Relaxed structures: amorphous In58Sn21Zn21 oxide

A learned potential made each cell by melting and quenching, and DFT then relaxed it at 0 K.

A cell of the glass, with its volume free (In24O61Sn8Zn9), relaxed in r2SCAN+rVV10:
102
Lattice="11.0059 0 0 0 11.0059 0 0 0 11.0059" pbc="T T T"
O 7.803 2.095 0.14
O 5.241 1.136 0.348
O 7.034 6.906 0.402
O 4.61 4.761 0.526
O 9.765 4.755 0.527
O 1.49 4.978 0.673
In 10.329 9.252 0.75
In 7.385 0.252 1.092
In 2.567 8.495 1.239
Sn 10.977 6.214 1.457
O 6.943 4.24 1.562
O 1.081 9.917 1.601
Sn 5.825 5.987 1.685
Zn 4.082 0.705 1.838
Zn 1.334 2.762 1.805
O 4.261 7.287 1.803
O 9.199 10.521 1.959
O 10.429 2.29 2.109
O 9.689 7.724 2.112
In 8.89 3.736 2.207
O 1.509 7.085 2.449
O 3.576 9.897 2.531
O 6.568 9.972 2.593
O 2.403 1.336 2.662
O 7.683 1.667 2.865
O 10.325 5.086 3.024
Zn 6.119 3.247 3.124
In 8.259 8.704 3.238
O 2.224 3.813 3.3
O 4.894 4.935 3.311
In 2.881 5.776 3.34
O 6.648 7.173 3.326
Sn 9.589 0.96 3.385
O 4.945 1.769 3.419
In 5.016 8.65 3.399
In 1.75 10.541 3.585
O 7.462 4.348 4.082
Sn 3.206 2.392 4.298
In 6.589 0.409 4.388
O 8.639 10.497 4.541
O 0.187 0.638 4.62
O 3.962 7.154 4.661
In 10.423 6.067 4.759
O 9.388 2.402 4.898
In 5.921 5.837 4.909
O 9.31 7.856 4.974
O 1.474 5.978 5.142
O 1.087 9.18 5.055
O 5.483 9.833 5.059
O 2.903 0.627 5.27
O 6.513 1.901 5.825
Sn 7.861 3.41 5.783
In 2.333 7.781 5.87
In 10.192 9.634 5.859
O 3.577 3.476 5.984
O 8.95 5.407 6.142
O 0.415 3.743 6.32
Sn 10.755 1.842 6.355
O 6.249 7.025 6.542
O 6.238 4.391 6.588
In 2.134 4.774 6.893
In 8.38 7.385 6.921
In 5.616 8.978 6.908
O 3.481 9.197 6.904
Zn 5.132 2.66 7.061
O 7.643 9.386 7.136
Sn 2.762 0.071 7.206
O 10.028 0.199 7.227
O 9.023 2.94 7.391
Zn 10.102 4.611 7.46
O 1.374 1.496 7.601
O 1.999 6.833 7.719
O 10.16 8.352 7.676
O 4.227 1.115 8.122
In 6.071 5.438 8.374
O 7.37 0.974 8.565
In 8.712 10.198 8.676
O 7.602 6.966 8.826
O 2.292 4.289 8.947
Zn 0.391 7.324 8.865
Zn 3.246 8.408 8.862
O 2.11 10.223 8.927
O 5.045 3.421 9.01
O 10.51 5.46 9.023
O 5.102 9.268 8.992
O 4.669 6.658 9.207
Sn 8.442 2.474 9.289
Zn 3.268 2.588 9.354
In 5.655 0.191 9.478
O 7.558 4.287 9.54
In 0.759 0.668 9.622
O 10.381 2.322 9.563
Zn 6.33 8.1 10.034
O 10.168 10.47 10.103
In 0.5 3.931 10.17
In 3.178 5.698 10.342
In 8.72 6.058 10.294
O 2.318 7.635 10.397
O 7.278 9.933 10.423
O 1.867 2.154 10.713
O 10.528 7.381 10.723
In 5.97 3.26 10.921

A cell of the glass, with its volume free (In24O62Sn9Zn8), relaxed in r2SCAN+rVV10:
103
Lattice="10.9689 0 0 0 10.9689 0 0 0 10.9689" pbc="T T T"
O 7.031 1.937 0.037
O 0.973 0.192 0.056
O 0.525 4.181 0.124
Sn 8.372 8.757 0.095
O 4.481 4.604 0.228
Sn 2.976 0.423 0.59
O 9.651 2.104 0.592
Sn 2.516 4.263 0.565
In 5.184 8.819 0.555
Zn 2.485 7.794 0.701
In 6.361 3.925 0.764
O 2.225 2.307 1.006
O 4.858 0.107 1.255
O 6.948 8.024 1.293
In 9.959 4.153 1.592
O 10.387 6.179 1.611
O 9.494 9.122 1.699
In 0.216 10.279 1.905
O 4.007 7.737 1.965
In 8.208 1.646 2.121
O 1.323 8.377 2.155
O 2.622 5.136 2.323
O 6.371 5.451 2.275
O 2.191 10.886 2.475
O 6.124 2.543 2.607
Zn 4.418 5.861 2.558
O 10.013 0.737 2.932
O 7.151 0.075 2.959
O 8.571 3.576 3.048
Zn 6.833 7.262 3.062
Sn 5.169 0.738 3.209
In 10.35 7.515 3.17
O 0.414 3.518 3.404
Sn 2.921 8.908 3.439
O 4.765 9.692 3.588
In 1.446 1.688 3.658
O 3.545 1.929 3.801
In 8.809 10.159 3.915
In 6.587 4.176 3.988
O 8.417 7.984 4.036
In 1.606 5.275 4.092
O 10.794 9.379 4.092
O 4.655 4.943 4.32
O 2.633 7.224 4.499
O 10.675 5.991 4.583
In 9.716 4.049 4.85
O 5.947 7.362 4.872
O 2.458 10.057 5.09
Zn 3.921 3.256 5.208
O 5.282 0.472 5.32
O 7.931 5.125 5.39
O 0.66 1.077 5.485
In 5.918 9.343 5.479
O 7.83 10.555 5.73
O 8.85 2.236 5.787
O 2.605 4.68 5.843
In 4.084 6.435 5.8
O 5.952 3.148 5.86
In 8.216 7.162 5.991
In 0.549 9.894 5.952
In 6.947 1.407 6.431
Sn 3.581 0.026 6.539
O 0.057 3.769 6.515
O 3.049 1.993 6.75
O 9.895 8.41 6.757
Sn 10.47 1.922 6.929
O 4.33 9.156 6.981
O 7.056 8.644 7.178
In 6.831 4.509 7.266
O 5.266 5.94 7.41
O 10.335 10.904 7.396
In 1.415 4.932 7.58
O 5.177 0.846 7.843
O 2.729 6.633 7.759
In 8.481 9.981 7.79
O 2.011 10.278 7.814
O 7.824 6.302 7.942
O 8.489 3.646 8.26
Zn 10.427 7.551 8.317
Sn 4.002 2.496 8.43
Zn 6.225 7.473 8.391
O 7.743 0.972 8.468
O 10.818 5.697 8.718
In 3.01 8.515 8.664
O 5.517 3.693 8.835
O 10.599 1.944 9.014
O 2.66 3.904 9.069
In 4.141 5.57 9.22
In 0.355 10.379 9.23
Zn 8.85 5.376 9.29
O 0.908 8.327 9.512
O 4.806 7.533 9.699
In 5.985 0.556 9.815
Sn 8.648 2.404 9.778
O 9.318 10.001 9.776
O 3.935 1.288 10.016
O 9.251 7.245 10.109
O 6.664 9.617 10.174
O 2.35 6.171 10.664
In 0.237 6.431 10.68
O 3.237 9.471 10.725
Zn 0.524 2.177 10.796
O 8.32 4.321 10.926

A cell of the glass, with its volume free (In24O63Sn9Zn9), relaxed in r2SCAN+rVV10:
105
Lattice="11.0437 0 0 0 11.0437 0 0 0 11.0437" pbc="T T T"
Zn 10.99 1.654 0.037
Sn 6.802 3.689 0.256
O 8.047 5.288 0.385
In 9.917 9.162 0.44
In 1.576 4.24 0.594
O 5.419 5.634 0.743
Zn 6.971 6.926 0.75
O 3.563 8.821 0.77
O 5.079 2.829 0.908
In 1.882 10.357 1.027
O 10.779 3.177 1.165
In 9.883 5.355 1.288
Zn 2.412 7.349 1.33
In 7.988 0.819 1.392
O 0.814 8.637 1.45
Sn 5.081 9.78 1.736
O 3.625 0.477 1.855
O 9.417 7.442 1.921
O 6.606 8.398 1.889
O 0.733 5.811 2.043
O 0.804 0.772 2.147
O 7.404 2.832 2.113
O 9.191 10.298 2.133
Zn 4.273 4.936 2.154
O 2.689 3.687 2.296
O 6.328 0.178 2.516
O 3.173 6.418 2.829
In 5.489 2.09 2.888
Zn 10.374 2.831 3.039
O 9.422 4.527 3.233
In 8.183 8.567 3.227
In 2.326 1.688 3.333
In 0.167 7.69 3.265
O 5.6 4.385 3.454
Zn 7.499 4.415 3.478
O 4.464 9.226 3.528
In 10.569 10.936 3.65
O 9.177 1.497 3.824
In 1.716 4.925 3.84
O 1.723 8.797 4.238
O 4.049 2.255 4.333
O 0.875 3.022 4.335
O 7.987 6.379 4.438
O 9.949 9.049 4.366
In 3.455 7.595 4.494
O 1.241 0.392 4.814
O 0.22 6.204 4.85
In 5.532 9.996 5.077
O 7.43 9.079 5.169
In 4.658 4.148 5.27
In 9.551 5.039 5.281
O 3.123 5.502 5.343
O 6.451 0.841 5.402
O 7.621 3.68 5.442
Sn 8.247 1.77 5.675
O 5.126 7.903 5.811
Sn 6.932 7.137 5.929
Sn 1.945 9.903 6.075
O 3.858 10.728 6.072
O 9.726 0.565 6.295
In 0.544 1.81 6.284
O 10.051 3.37 6.498
Zn 0.817 7.165 6.483
In 9.294 9.444 6.465
O 2.629 7.95 6.553
O 5.908 5.568 6.701
O 0.219 9.005 6.871
O 4.763 3.064 6.984
O 8.48 7.47 7.122
In 5.253 0.912 7.24
Zn 4.06 6.787 7.254
O 1.532 0.32 7.467
O 1.436 3.285 7.546
O 7.411 1.924 7.643
In 6.829 3.949 7.683
O 0.024 5.988 7.821
O 5.452 10.03 8.233
O 8.288 10.211 8.15
Sn 3.215 3.186 8.406
Sn 10.659 4.034 8.405
O 3.393 5.19 8.433
O 8.667 4.69 8.489
In 8.743 1.024 9.049
O 4.435 1.685 8.967
In 8.834 6.669 9.019
O 4.742 7.469 9.052
Zn 1.049 10.448 9.054
O 10.449 2.172 9.201
O 1.896 8.642 9.279
In 1.04 6.822 9.534
Sn 6.925 9.611 9.532
O 5.891 4.328 9.557
In 3.847 9.312 9.613
Sn 4.481 5.787 10.025
O 7.333 7.737 10.029
O 10.237 7.656 10.115
O 0.092 4.964 10.232
O 2.68 10.986 10.241
O 2.545 2.956 10.328
O 7.811 2.07 10.662
O 8.307 10.513 10.717
O 0.019 10.814 10.678
In 3.971 1.407 10.944
O 2.629 6.038 10.903
O 5.5 10.365 10.857

A cell of the glass, with its volume free (In24O61Sn8Zn9), relaxed in r2SCAN+rVV10:
102
Lattice="11.1293 0 0 0 11.1293 0 0 0 11.1293" pbc="T T T"
In 7.61 6.702 0.323
Zn 4.892 7.876 0.408
In 10.451 10.331 0.483
In 2.09 3.594 0.554
O 5.82 0.247 0.71
O 0.781 8.71 0.789
O 8.7 1.87 0.945
O 1.146 0.243 1.035
O 9.482 6.518 1.255
Sn 0.32 6.732 1.308
In 7.907 3.703 1.502
O 6.555 8.309 1.505
Sn 2.42 9.866 1.542
O 5.701 3.418 1.68
O 3.518 8.199 1.688
In 4.497 1.692 1.781
O 1.302 5.077 1.841
Sn 5.926 10.034 2.247
O 2.85 2.875 2.378
O 7.357 5.603 2.449
O 9.876 10.476 2.51
O 3.966 10.875 2.478
In 8.739 1.031 2.851
O 4.034 5.781 2.957
O 6.834 0.352 3.215
O 10.981 7.407 3.158
In 5.766 4.683 3.427
In 8.992 6.663 3.354
O 1.793 9.692 3.444
O 7.886 2.88 3.471
In 3.949 7.617 3.674
In 2.595 4.409 3.761
In 0.152 10.82 4.001
O 5.281 9.169 4.075
O 9.77 4.961 4.421
O 10.207 1.473 4.472
Zn 0.945 8.075 4.561
O 4.457 3.967 4.843
In 3.424 10.465 4.777
O 4.401 1.16 4.941
O 8.066 7.733 4.857
Zn 6.288 1 4.983
O 1.21 3.634 5.124
O 1.546 6.245 5.115
Sn 8.544 3.518 5.205
O 7.065 4.939 5.309
O 2.928 8.39 5.337
O 1.606 0.423 5.535
O 10.811 9.395 5.478
Zn 8.846 9.285 5.637
O 7.459 10.698 5.737
Sn 0.04 5.171 5.919
Sn 0.447 1.995 5.969
Zn 6.033 9.332 5.98
O 7.248 2.322 6.245
O 10.062 3.434 6.576
In 5.5 4.105 6.628
In 7.769 6.524 6.595
Zn 3.836 1.149 6.806
O 4.499 10.298 6.757
O 9.807 6.36 6.893
In 2.447 7.13 6.984
O 6.464 7.971 7.334
In 8.123 0.655 7.433
O 10.442 0.927 7.354
O 4.014 5.663 7.372
In 11.045 10.01 7.559
O 4.223 2.845 7.668
O 1.112 5.473 7.689
O 8.993 9.711 7.652
O 1.237 2.637 7.777
O 6.757 5.165 8.019
O 0.732 8.147 8.007
In 2.658 4.178 8.262
O 3.257 0.579 8.691
In 5.283 6.775 8.722
O 3.424 8.031 8.67
Sn 10.58 2.639 8.811
In 4.553 10.002 8.839
O 6.616 11.05 8.81
In 10.439 6.376 8.916
O 8.669 1.986 9.037
Zn 7.81 3.918 9.194
O 9.842 4.402 9.247
In 7.712 9.146 9.214
Zn 4.501 2.063 9.484
O 0.497 10.454 9.603
O 8.622 7.318 9.656
In 1.693 8.411 9.876
O 5.738 8.659 9.9
O 6.184 2.696 10.007
O 3.382 4.306 10.201
Sn 1.927 0.642 10.253
O 0.727 2.333 10.385
O 0.771 6.56 10.442
In 7.382 0.985 10.607
O 3.019 9.946 10.69
O 8.633 10.342 10.733
O 5.495 6.222 10.756
O 7.62 4.704 10.932
Zn 5.398 4.292 10.966
O 3.363 1.774 11.105

A cell of the glass, with its volume free (In22O59Sn9Zn8), relaxed in r2SCAN+rVV10:
98
Lattice="10.8333 0 0 0 10.8333 0 0 0 10.8333" pbc="T T T"
In 6.148 1.102 0.104
O 2.579 1.402 0.086
In 1.659 5.589 0.345
Zn 3.137 3.167 0.637
O 5.655 7.934 0.587
Zn 4.529 6.06 0.652
O 10.588 9.491 0.739
O 7.766 10.399 0.788
O 10.173 1.416 0.888
O 2.931 7.265 0.893
In 7.465 5.108 1.126
Sn 10.156 3.424 1.375
In 10.213 7.469 1.691
O 3.526 9.974 1.704
In 7.225 8.53 1.755
O 5.581 5.054 1.944
O 0.077 5.357 1.959
Sn 9.521 10.683 2.038
O 5.715 1.52 2.082
O 2.96 4.47 2.155
O 8.23 3.455 2.351
O 8.239 6.588 2.426
In 2.643 8.296 2.752
O 8.96 8.932 2.952
Sn 4.595 0.084 3.133
O 0.328 3.021 3.123
O 0.791 7.659 3.298
O 6.065 9.39 3.314
O 0.298 10.582 3.313
O 8.351 0.762 3.405
In 1.405 4.837 3.525
Sn 7.126 2.342 3.64
Sn 4.613 4.975 3.642
O 3.658 6.747 3.863
In 1.232 1.393 3.999
O 3.274 1.39 4.032
O 3.544 9.509 4.277
In 8.293 6.857 4.441
O 5.818 0.912 4.611
O 5.766 3.536 4.554
Zn 0.087 9.121 4.611
O 6.144 6.162 4.665
O 3.239 4.04 4.85
In 5.167 8.046 4.762
In 7.561 10.418 4.946
O 8.147 2.399 5.528
O 0.755 4.868 5.483
O 9.881 7.731 5.5
O 7.232 8.43 5.585
In 4.379 2.177 5.707
O 8.678 5.191 5.666
O 0.547 1.947 5.857
In 9.935 3.51 5.982
Zn 2.965 9.932 6.112
O 1.108 9.927 6.201
O 9.277 10.38 6.264
In 6.724 5.169 6.487
O 4.426 8.685 6.586
In 2.651 4.699 6.706
In 0.111 6.455 6.71
O 6.77 0.237 6.879
Sn 0.013 0.475 7.205
O 3.907 0.522 7.189
O 4.7 5.523 7.232
In 8.631 8.566 7.203
Sn 7.665 1.858 7.527
O 2.036 6.497 7.47
O 3.505 3.033 7.617
O 6.423 3.402 7.579
Zn 3.754 7.221 7.669
O 9.635 2.153 7.805
In 5.476 9.899 7.949
O 10.479 4.72 7.974
O 7.609 6.485 8.017
O 10.143 7.622 8.251
O 1.289 1.457 8.594
O 7.325 9.123 8.814
In 4.953 4.235 8.941
Sn 3.342 1.361 9.004
Zn 0.175 3.134 9.014
O 10.264 10.37 8.971
O 4.771 8.012 9.054
O 7.545 1.282 9.448
In 9.428 5.93 9.42
Zn 0.478 8.538 9.515
Sn 6.615 7.344 9.617
O 2.073 9.61 9.652
Zn 8.529 10.43 9.802
O 4.77 10.732 9.768
O 4.764 2.51 10.084
O 6.127 5.451 10.205
O 3.375 4.866 10.253
In 0.832 0.304 10.565
O 0.185 6.888 10.59
In 3.783 9.006 10.697
O 0.814 3.635 10.78
O 8.979 4.317 10.754
O 8.259 7.167 10.796

A cell of the glass, with its volume free (In24O60Sn8Zn8), relaxed in r2SCAN+rVV10:
100
Lattice="11.0249 0 0 0 11.0249 0 0 0 11.0249" pbc="T T T"
O 6.01 0.883 0.101
In 9.628 1.168 0.132
In 1.421 6.071 0.274
O 5.894 6.675 0.28
O 5.468 4.066 0.44
O 7.875 8.951 0.353
Zn 1.355 10.03 0.359
O 10.499 10.291 0.484
In 4.189 7.814 0.566
O 8.288 2.847 0.759
O 0.128 7.493 0.9
O 0.338 1.9 1.135
O 1.773 4.196 1.162
O 8.794 5.824 1.222
In 3.674 3.438 1.321
In 6.786 5.523 1.691
In 5.242 0.259 1.947
O 2.729 7.02 1.992
O 4.297 9.309 2.037
O 8.778 0.584 2.081
Zn 8.228 9.638 2.246
O 1.684 10.443 2.179
O 3.898 1.7 2.342
Zn 10.68 10.75 2.516
Sn 7.958 2.359 2.716
In 0.316 3.272 2.666
In 10.084 6.768 2.701
O 6.557 10.12 2.944
Zn 2.36 8.841 2.986
O 9.748 8.818 3.041
O 6.791 4.037 3.1
Zn 2.33 0.934 3.22
O 3.698 4.56 3.164
O 0.437 5.248 3.253
O 5.928 6.789 3.257
O 9.538 2.957 3.721
Sn 2.255 5.984 3.663
O 6.383 1.621 3.751
Sn 5.473 8.705 3.805
O 1.005 7.69 3.99
O 1.504 2.48 4.095
O 8.863 5.856 4.241
In 5.052 3.486 4.297
O 10.905 11.016 4.41
O 7.496 8.404 4.61
O 3.611 8.589 4.564
Sn 7.078 6.37 4.945
O 2.818 0.397 5.034
In 10.789 9.06 4.973
Zn 9.27 4.183 5.181
O 2.614 5.759 5.582
In 0.974 1.237 5.728
O 5.728 4.997 5.673
O 5.507 10.233 5.674
In 6.593 1.237 5.807
O 4.904 2.377 6.056
O 5.701 7.612 6.06
Sn 3.46 9.954 6.13
O 7.985 2.952 6.397
Sn 7.09 9.081 6.438
O 9.439 8.708 6.613
O 1.315 9.681 6.569
O 7.904 10.912 6.599
O 10.374 4.527 6.838
O 7.923 6.093 6.811
In 4.237 6.391 6.843
In 1.443 4.74 7.037
O 10.364 1.009 7.054
O 1.714 2.64 7.183
In 6.791 4.365 7.496
In 9.725 6.642 7.57
O 3.434 8.376 7.571
O 3.743 0.179 7.812
In 3.694 2.349 7.827
O 0.763 6.769 7.769
In 9.589 2.799 7.915
O 3.355 4.749 7.878
Sn 9.466 10.476 7.85
Sn 1.45 8.571 8.226
O 7.378 9.02 8.422
O 5.696 5.976 8.514
O 5.55 3.076 8.694
O 10.657 9.254 8.951
Zn 3.968 9.865 9.092
O 8.187 3.91 9.189
O 8.477 0.437 9.392
O 10.61 2.06 9.535
O 8.929 6.84 9.519
In 6.848 7.334 9.616
In 4.361 4.841 9.729
O 0.167 4.897 10.034
O 2.279 9.244 9.964
O 3.158 2.948 10.105
O 5.244 9.022 10.141
In 6.902 10.319 10.154
O 3.174 6.477 10.304
In 6.744 2.733 10.375
In 1.108 3.03 10.447
Zn 9.296 5.039 10.515
In 9.774 8.428 10.75
